Relaxed surfaces of SSb3Sc4 (R-3m)

Miller indices refer to the conventional cell with roughly a = 4.0 Å, c = 39.0 Å. A slab's termination, or an adsorbate's site, needn't be the most stable one. Unless it was free, the lattice is the bulk crystal's, which may come from another functional.

A (01-18) slab (4 S, 12 Sb and 16 Sc atoms), relaxed in r2SCAN+rVV10 with the first 16 atoms held:
32
Lattice="4.0115 0 0 0 16.1838 0 0 0 23.7258" pbc="T T F"
Sc 2.006 10.051 10.299
Sb 0 12.138 10.343
Sb 0 0.137 10.439
S 0 8.229 10.439
Sc 2.006 14.23 10.391
Sc 2.006 2.228 10.486
Sb 0 4.32 10.534
Sc 2.006 6.407 10.579
Sc 0 8.063 13.147
Sb 2.006 10.15 13.192
Sc 0 12.241 13.24
Sc 0 0.239 13.334
S 2.006 6.24 13.287
Sb 2.006 14.332 13.287
Sb 2.006 2.331 13.383
Sc 0 4.418 13.427
Sb 2.006 14.122 7.3
Sb 2.006 2.164 7.413
Sb 2.006 6.328 7.478
Sc 0 0.07 7.614
S 2.006 10.15 7.643
Sc 0 12.042 7.614
Sc 0 4.236 7.724
Sc 0 8.315 7.93
Sc 2.006 6.155 15.796
Sc 2.006 10.233 16.002
Sc 2.006 2.427 16.112
S 0 4.319 16.083
Sc 2.006 14.399 16.112
Sb 0 8.141 16.248
Sb 0 12.305 16.313
Sb 0 0.347 16.426

A (01-15) slab (8 S, 24 Sb and 32 Sc atoms), relaxed in r2SCAN+rVV10:
64
Lattice="8.0231 0 0 2.0058 14.4781 0 0 0 27.6367" pbc="T T F"
S 2.003 14.167 7.799
Sb 6.015 10.782 8.052
Sb 2.009 10.505 8.23
Sc 3.814 12.583 8.367
Sc 8.221 12.576 8.365
Sb 1.998 6.559 8.727
Sc 4.083 8.605 8.71
Sc 7.951 8.616 8.711
Sb 6.025 6.513 8.755
Sc 8.043 4.542 9.464
Sc 3.993 4.581 9.489
Sb 2.054 2.44 9.586
Sb 5.969 2.459 9.594
Sc 8.016 0.531 10.214
Sc 4.017 0.482 10.447
S 4.004 13.104 10.818
S 8.03 13.102 10.816
Sc 6.016 11.32 11.146
Sc 2.007 11.31 11.241
Sb 4.021 9.252 11.444
Sb 8.014 9.253 11.447
Sc 2.006 7.17 11.666
Sc 6.017 7.18 11.73
Sb 8.024 5.161 12.236
Sb 4.01 5.169 12.261
Sc 2.002 3.088 12.524
Sc 6.021 3.092 12.532
Sb 8.022 1.075 13.059
Sb 4.013 1.085 13.152
Sc 4 13.462 13.407
Sc 8.034 13.461 13.406
S 6.017 11.697 13.782
S 2.006 11.702 13.854
Sc 4.023 9.937 14.229
Sc 8.012 9.938 14.23
Sb 2.005 7.835 14.485
Sb 6.019 7.845 14.577
Sc 4.016 5.832 15.113
Sc 8.019 5.829 15.105
Sb 2.007 3.752 15.376
Sb 6.016 3.759 15.401
Sc 8.024 1.741 15.907
Sc 4.011 1.751 15.971
Sb 4.002 14.147 16.192
Sb 8.032 14.146 16.19
Sc 6.016 12.088 16.396
Sc 2.007 12.079 16.491
S 4.019 10.295 16.819
S 8.016 10.296 16.821
Sc 2.001 8.438 17.19
Sc 6.024 8.389 17.423
Sb 8.071 6.461 18.042
Sc 2.025 4.34 18.147
Sb 3.963 6.481 18.05
Sc 5.998 4.379 18.173
Sc 1.934 0.316 18.927
Sc 6.089 0.304 18.925
Sb 4.019 2.361 18.909
Sb 8.015 2.408 18.882
Sc 4.209 10.816 19.269
Sc 7.825 10.822 19.271
Sb 6.014 12.893 19.406
Sb 2.008 12.617 19.584
S 6.02 9.232 19.838

A (0 1 -1 11) slab (10 S, 30 Sb and 40 Sc atoms), relaxed in r2SCAN+rVV10 with the first 30 atoms held:
80
Lattice="8.0231 0 0 2.0058 18.3944 0 0 0 27.4311" pbc="T T F"
Sc 4.012 7.647 11.58
Sc 8.023 7.647 11.58
Sb 2.006 9.706 11.951
Sb 6.017 9.706 11.951
Sc 4.012 11.761 12.319
Sc 8.023 11.761 12.319
S 2.006 13.583 12.462
S 6.017 13.583 12.462
Sc 4.012 15.405 12.606
Sc 8.023 15.405 12.606
Sb 2.006 17.46 12.974
Sb 6.017 17.46 12.974
Sc 2.006 1.124 13.345
Sc 6.017 1.124 13.345
Sb 4.012 3.183 13.716
Sb 8.023 3.183 13.716
Sc 2.006 5.241 14.086
Sc 6.017 5.241 14.086
Sb 4.012 7.3 14.458
Sb 8.023 7.3 14.458
Sc 2.006 9.355 14.825
Sc 6.017 9.355 14.825
S 4.012 11.177 14.969
S 8.023 11.177 14.969
Sc 2.006 12.999 15.113
Sc 6.017 12.999 15.113
Sb 4.012 15.054 15.48
Sb 8.023 15.054 15.48
Sc 2.006 17.113 15.851
Sc 6.017 17.113 15.851
S 8.023 0.314 7.502
Sb 4.011 3.918 7.707
Sc 1.74 2.103 7.824
Sc 6.283 2.104 7.825
Sb 8.024 4.236 7.79
Sc 2.083 6.103 8.446
Sc 5.94 6.101 8.446
Sb 8.022 8.114 8.538
Sb 4.013 8.179 8.518
Sc 1.984 10.115 9.176
Sc 6.039 10.121 9.177
Sb 4.005 12.179 9.24
Sb 8.029 12.197 9.236
Sc 6.012 14.045 9.998
Sc 2.011 14.077 9.998
S 4.023 15.891 9.981
S 8.011 15.891 9.982
Sc 2.005 17.818 9.99
Sc 6.018 17.589 10.269
Sb 2.061 1.417 10.481
Sb 5.962 1.417 10.481
Sc 8.023 3.538 10.832
Sc 4.011 3.555 10.779
Sb 2.003 5.594 11.217
Sb 6.02 5.594 11.217
Sb 2.008 0.771 16.214
Sb 6.014 0.772 16.214
Sc 4.011 2.827 16.599
Sc 8.023 2.811 16.652
Sb 6.073 4.948 16.95
Sb 1.95 4.949 16.95
Sc 8.022 7.17 17.162
Sc 4.012 6.941 17.441
S 1.994 8.869 17.45
S 6.03 8.869 17.449
Sc 4.006 10.683 17.433
Sc 8.029 10.715 17.434
Sb 2.012 12.58 18.191
Sb 6.011 12.563 18.195
Sc 4.033 14.644 18.255
Sc 8.001 14.638 18.254
Sb 2.004 16.581 18.914
Sb 6.019 16.646 18.893
Sc 1.929 0.262 18.985
Sc 6.094 0.265 18.985
Sb 4.01 2.129 19.642
Sc 2.271 4.263 19.607
Sc 5.751 4.261 19.607
Sb 8.023 2.447 19.724
S 4.012 6.051 19.929

A (0 1 -1 11) slab (5 S, 15 Sb and 20 Sc atoms), relaxed in r2SCAN+rVV10 with the first 15 atoms held:
40
Lattice="4.0115 0 0 2.0058 18.3944 0 0 0 27.2873" pbc="T T F"
Sc 4.012 7.647 11.58
Sb 2.006 9.706 11.951
Sc 4.012 11.761 12.319
S 2.006 13.583 12.462
Sc 4.012 15.405 12.606
Sb 2.006 17.46 12.974
Sc 2.006 1.124 13.345
Sb 4.012 3.183 13.716
Sc 2.006 5.241 14.086
Sb 4.012 7.3 14.458
Sc 2.006 9.355 14.825
S 4.012 11.177 14.969
Sc 2.006 12.999 15.113
Sb 4.012 15.054 15.48
Sc 2.006 17.113 15.851
S 4.012 0.133 7.618
Sc 2.006 1.723 7.798
Sb 4.012 3.938 7.803
Sc 2.006 5.968 8.412
Sb 4.012 8.076 8.544
Sc 2.006 10.061 9.161
Sb 4.012 12.156 9.245
Sc 2.006 14.042 9.982
S 4.012 15.871 10.01
Sc 2.006 17.765 10.001
Sb 2.006 1.447 10.551
Sc 4.012 3.551 10.785
Sb 2.006 5.594 11.222
Sb 2.006 0.773 16.228
Sc 4.012 2.833 16.622
Sb 2.006 4.971 17.019
Sc 4.012 7.112 17.214
Sc 4.012 10.694 17.427
S 2.006 8.868 17.451
Sb 2.006 12.554 18.198
Sc 4.012 14.6 18.246
Sb 2.006 16.563 18.907
Sc 2.006 0.174 18.981
Sc 2.006 4.089 19.629
Sb 4.012 2.187 19.707

A (01-15) slab (4 S, 12 Sb and 16 Sc atoms), relaxed in r2SCAN+rVV10 with the first 12 atoms held:
32
Lattice="4.0115 0 0 2.0058 14.4781 0 0 0 27.1408" pbc="T T F"
Sc 4.012 3.046 11.365
Sb 2.006 0.987 11.73
Sc 2.006 13.406 12.095
Sb 4.012 11.345 12.46
Sc 2.006 9.29 12.827
S 4.012 7.531 13.322
Sc 2.006 5.772 13.818
Sb 4.012 3.717 14.185
Sc 2.006 1.657 14.55
Sb 2.006 14.076 14.915
Sc 4.012 12.016 15.28
Sb 2.006 9.956 15.644
Sb 4.012 6.555 7.613
Sc 2.006 8.506 7.886
Sc 2.006 4.5 8.266
Sb 4.012 2.415 8.355
Sc 2.006 0.383 8.954
Sb 2.006 12.703 9.006
Sc 4.012 10.737 9.754
S 2.006 8.917 10.317
Sc 4.012 7.158 10.654
Sb 2.006 5.101 11.014
Sc 4.012 7.949 15.998
S 2.006 6.148 16.41
Sc 4.012 4.191 17.044
Sb 2.006 2.203 17.508
Sc 4.012 0.138 17.679
Sb 4.012 12.653 18.285
Sc 2.006 10.589 18.393
Sc 2.006 6.539 18.926
Sb 4.012 8.632 18.972
S 4.012 5.062 19.36
